Relaxed structures from a DFT study of an interstitial O2 molecule in amorphous In-Ga-Zn oxide (In:Ga:Zn = 5:1:3)

They can include metastable forms and reference structures, such as a clean host or a free molecule. Learned potentials proposed many of the starting structures, and made any amorphous part.

A periodic cell (Ga8In40O98Zn24, charge -2), relaxed in HSE06:
170
Lattice="12.9703 0 0 0 12.9703 0 0 0 12.9703" pbc="T T T"
Ga 4.868 8.418 0.054
O 11.668 9.664 0.095
O 10.799 3.533 0.185
In 3.714 5.083 0.203
O 3.433 9.479 0.373
O 12.749 12.207 0.505
O 3.67 2.888 0.558
O 5.567 11.68 0.734
In 9.198 2.264 0.797
Zn 0.883 0.71 0.876
In 6.076 2.975 0.943
O 9.065 11.28 0.908
O 0.854 7.861 0.99
O 5.641 5.115 1.178
O 9.578 8.114 1.246
In 10.909 12.226 1.386
O 0.667 2.656 1.453
In 7.285 6.444 1.54
O 6 8.089 1.49
In 7.361 12.469 1.495
O 12.224 5.728 1.715
Zn 12.005 3.747 1.765
O 9.218 5.544 1.775
O 5.884 1.121 1.927
O 10.568 1.157 1.886
In 12.717 9.49 1.92
O 2.569 0.487 2.137
O 2.989 5.113 2.246
O 7.891 2.942 2.28
Zn 2.969 9.48 2.255
In 4.484 12.493 2.319
In 2.533 2.877 2.443
In 9.15 9.79 2.379
O 1.379 10.56 2.399
In 1.19 6.447 2.599
In 10.575 6.897 2.777
O 11.062 10.678 2.838
O 7.323 10.53 2.989
Zn 5.807 9.227 3.14
O 2.615 7.823 3.203
O 5.467 3.468 3.284
O 4.314 10.538 3.307
O 8.122 0.194 3.371
O 11.028 3.408 3.443
In 4.848 5.562 3.372
O 12.334 7.964 3.394
In 8.901 4.33 3.528
In 1.434 12.266 3.452
O 4.258 2.805 3.624
O 7.099 5.785 3.593
O 12.517 12.957 3.611
Zn 11.202 1.5 3.729
In 6.821 1.784 3.834
O 9.228 8.306 3.817
O 0.793 4.955 4.004
O 5.146 0.009 4.295
O 5.229 7.617 4.345
O 2.076 2.556 4.567
Zn 11.953 4.652 4.592
O 10.162 5.761 4.552
In 7.818 11.713 4.747
O 8.312 3.029 4.994
In 11.571 11.725 5.012
In 3.17 7.786 5.141
O 2.577 12.361 5.145
Ga 2.064 4.319 5.173
O 3.658 5.35 5.176
Zn 6.941 6.982 5.157
Ga 12.711 8.423 5.179
O 0.124 10.224 5.188
In 3.791 1.411 5.279
In 4.584 11.25 5.431
Ga 9.504 8.949 5.479
O 9.696 10.806 5.5
O 10.837 0.803 5.567
O 6.535 10.381 5.645
O 5.822 2.161 5.745
O 1.074 7.337 5.723
O 11.07 8.197 6.11
O 3.161 9.779 6.06
Zn 9.339 1.909 6.291
Zn 6.954 3.724 6.273
O 8.165 0.038 6.413
O 12.045 5.127 6.44
O 8.072 8.111 6.377
In 1.54 11.179 6.536
In 10.398 6.285 6.644
O 6.535 5.587 6.65
O 1.662 4.398 7.002
O 12.707 12.127 6.958
O 3.155 1.282 7.189
O 3.359 7.235 7.158
Ga 7.076 9.557 7.213
O 5.174 12.319 7.21
In 6.524 0.938 7.308
Zn 11.851 1.013 7.33
In 4.515 5.594 7.314
Zn 9.32 11.921 7.472
O 7.875 2.567 7.582
In 1.328 6.496 7.679
O 10.705 2.717 7.786
In 12.528 3.803 7.917
Zn 2.592 2.896 7.99
O 4.408 3.754 8.096
O 9.264 5.443 8.088
In 3.364 9.146 8.09
O 5.535 9.302 8.061
O 8.562 10.286 8.087
O 0.474 1.986 8.192
O 1.206 8.565 8.284
O 2.638 11.307 8.373
In 7.359 6.148 8.6
O 10.649 12.743 8.581
In 3.927 0.102 8.715
Zn 12.298 11.6 8.76
O 11.052 7.654 9.004
In 9.063 3.383 9.07
O 12.79 5.52 9.076
O 5.372 6.65 9.131
O 5.84 1.191 9.293
O 2.464 5.739 9.447
In 9.65 9.102 9.378
O 7.871 7.908 9.551
O 7.178 4.329 9.749
In 5.298 3.186 9.834
Zn 5.546 8.596 9.829
O 11.573 10.144 9.813
O 3.045 1.801 9.885
Zn 10.947 5.995 9.859
In 12.897 8.494 9.858
O 3.609 9.191 10.132
In 0.842 1.399 10.188
O 8.895 1.56 10.2
O 0.615 12.221 10.189
Ga 10.365 0.483 10.285
Zn 4.005 6.267 10.452
In 2.434 10.917 10.48
O 10.158 4.436 10.602
Ga 1.108 5.344 10.612
O 11.791 1.475 10.744
O 0.431 3.569 10.84
O 7.181 11.748 11.038
O 3.967 12.27 10.992
In 7.168 0.826 11.071
O 0.565 7.062 11.22
O 4.823 4.633 11.314
Zn 11.522 3.233 11.35
O 1.001 9.754 11.368
Zn 7.644 8.127 11.498
O 9.233 9.287 11.482
Zn 6.744 4.906 11.622
O 10.457 12.134 11.553
O 5.977 9.117 11.695
In 12.361 11.175 11.684
O 5.643 2.034 11.849
Zn 5.511 11.154 11.842
In 3.702 1.312 11.905
Zn 8.794 11.221 11.914
O 10.867 6.74 12.052
O 1.665 1.302 12.176
O 3.829 7.041 12.29
O 7.744 6.437 12.386
Zn 2.036 8.333 12.414
O 1.715 5.095 12.483
Zn 1.301 3.236 12.635
In 9.513 5.16 12.615
Ga 10.403 8.437 12.628
O 7.878 3.69 12.676
Zn 12.735 6.54 12.944
O 8.121 0.738 12.957
